Relaxed crystal structures

BeCN2 (I-42d), no spin, relaxed in r2SCAN:
{"group": "I-42d", "cell": {"a": 7.723, "c": 5.052}, "sites": [["Be", "8d", 0.9475, 0.25, 0.125], ["C", "8d", 0.4376, 0.25, 0.125], ["N", "16e", 0.4292, 0.1977, 0.8977]]}

BeCN2 (Pc), no spin, relaxed in r2SCAN:
{"group": "Pc", "cell": {"a": 3.734, "b": 5.23, "c": 4.316, "beta": 118.32}, "sites": [["Be", "2a", 0.806, 0.3758, 0.357], ["C", "2a", -0.1924, 0.1153, 0.8716], ["N", "2a", 0.8064, 0.1049, 0.5452], ["N", "2a", -0.1904, 0.3421, -0.0018]]}

BeCN2 (Cmc21), no spin, relaxed in r2SCAN:
{"group": "Cmc2_1", "cell": {"a": 2.965, "b": 9.573, "c": 4.25}, "sites": [["Be", "4a", 0, 0.2147, 0], ["C", "4a", 0, 0.0627, 0.4993], ["N", "4a", 0, 0.0557, 0.1726], ["N", "4a", 0, 0.1919, 0.6153]]}

B2CO (I-4m2), relaxed in r2SCAN:
{"group": "I-4m2", "cell": {"a": 2.772, "c": 8.63}, "sites": [["C", "2a", 0, 0, 0], ["B", "4f", 0, 0.5, 0.0948], ["O", "2c", 0, 0.5, 0.25]]}

B2CN (P-4m2), relaxed in r2SCAN:
{"group": "P-4m2", "cell": {"a": 2.517, "c": 3.958}, "sites": [["C", "1a", 0, 0, 0], ["B", "2g", 0, 0.5, 0.2703], ["N", "1c", 0.5, 0.5, 0.5]]}
